Relaxed crystal structures

Na2PtTe3 (C2/m), relaxed in r2SCAN+rVV10:
{"group": "C2/m", "cell": {"a": 7.187, "b": 12.485, "c": 7.694, "beta": 108.43}, "sites": [["Pt", "4g", 0, 0.1671, 0], ["Na", "2b", 0, 0.5, 0], ["Na", "2c", 0, 0, 0.5], ["Na", "4h", 0, 0.348, 0.5], ["Te", "4i", 0.1964, 0, 0.2038], ["Te", "8j", 0.2566, 0.3117, 0.2056]]}

K3TlPt2Te4 (C2), relaxed in r2SCAN+rVV10:
{"group": "C2", "cell": {"a": 8.815, "b": 10.071, "c": 7.907, "beta": 116.6}, "sites": [["Tl", "2a", 0, 0.2, 0], ["K", "2a", 0, 0.7856, 0], ["K", "2b", 0, 0.1921, 0.5], ["K", "2b", 0, 0.7829, 0.5], ["Pt", "4c", 0.4987, -0.0141, 0.2493], ["Te", "4c", 0.2767, -0.0113, 0.3894], ["Te", "4c", 0.2764, -0.0138, 0.8874]]}

K3YIr2Te6 (C2/m), relaxed in r2SCAN+rVV10:
{"group": "C2/m", "cell": {"a": 7.203, "b": 12.471, "c": 8.405, "beta": 106.95}, "sites": [["Ir", "4g", 0, 0.1669, 0], ["Y", "2b", 0, 0.5, 0], ["K", "2c", 0, 0, 0.5], ["K", "4h", 0, 0.3462, 0.5], ["Te", "4i", 0.1937, 0, 0.1835], ["Te", "8j", 0.2479, 0.3153, 0.1864]]}

Na3ScIr2Te6 (C2/m), relaxed in r2SCAN+rVV10:
{"group": "C2/m", "cell": {"a": 7.021, "b": 12.147, "c": 7.717, "beta": 107.71}, "sites": [["Ir", "4g", 0, 0.1669, 0], ["Sc", "2b", 0, 0.5, 0], ["Na", "2c", 0, 0, 0.5], ["Na", "4h", 0, 0.3411, 0.5], ["Te", "4i", 0.2094, 0, 0.201], ["Te", "8j", 0.2467, 0.3207, 0.202]]}

K3YRh2Te6 (C2/m), relaxed in r2SCAN+rVV10:
{"group": "C2/m", "cell": {"a": 7.212, "b": 12.494, "c": 8.39, "beta": 106.95}, "sites": [["Rh", "4g", 0, 0.1669, 0], ["Y", "2b", 0, 0.5, 0], ["K", "2c", 0, 0, 0.5], ["K", "4h", 0, 0.3453, 0.5], ["Te", "4i", 0.1945, 0, 0.1839], ["Te", "8j", 0.2472, 0.3158, 0.1869]]}

K2PtSiTe4 (I4/mcm), relaxed in r2SCAN+rVV10:
{"group": "I4/mcm", "cell": {"a": 8.275, "c": 14.641}, "sites": [["K", "4a", 0, 0, 0.25], ["K", "4c", 0, 0, 0], ["Si", "4b", 0, 0.5, 0.25], ["Pt", "4d", 0, 0.5, 0], ["Te", "16l", 0.156, 0.656, 0.1303]]}

KNaPtSiTe4 (I4/mcm), relaxed in r2SCAN+rVV10:
{"group": "I4/mcm", "cell": {"a": 8.054, "c": 14.504}, "sites": [["Na", "4a", 0, 0, 0.25], ["K", "4c", 0, 0, 0], ["Si", "4b", 0, 0.5, 0.25], ["Pt", "4d", 0, 0.5, 0], ["Te", "16l", 0.1616, 0.6616, 0.1319]]}

Rb2PtGeTe4 (I4/mcm), relaxed in r2SCANh:
{"group": "I4/mcm", "cell": {"a": 8.659, "c": 14.925}, "sites": [["Rb", "4a", 0, 0, 0.25], ["Rb", "4c", 0, 0, 0], ["Ge", "4b", 0, 0.5, 0.25], ["Pt", "4d", 0, 0.5, 0], ["Te", "16l", 0.1497, 0.6497, 0.1268]]}

KBaPtInTe4 (I4/mcm), relaxed in r2SCANh:
{"group": "I4/mcm", "cell": {"a": 8.27, "c": 15.438}, "sites": [["Ba", "4a", 0, 0, 0.25], ["K", "4c", 0, 0, 0], ["In", "4b", 0, 0.5, 0.25], ["Pt", "4d", 0, 0.5, 0], ["Te", "16l", 0.1648, 0.6648, 0.12]]}

K2PdSiTe4 (I4/mcm), relaxed in r2SCAN+rVV10:
{"group": "I4/mcm", "cell": {"a": 8.302, "c": 14.546}, "sites": [["K", "4a", 0, 0, 0.25], ["K", "4c", 0, 0, 0], ["Si", "4b", 0, 0.5, 0.25], ["Pd", "4d", 0, 0.5, 0], ["Te", "16l", 0.1568, 0.6568, 0.1311]]}
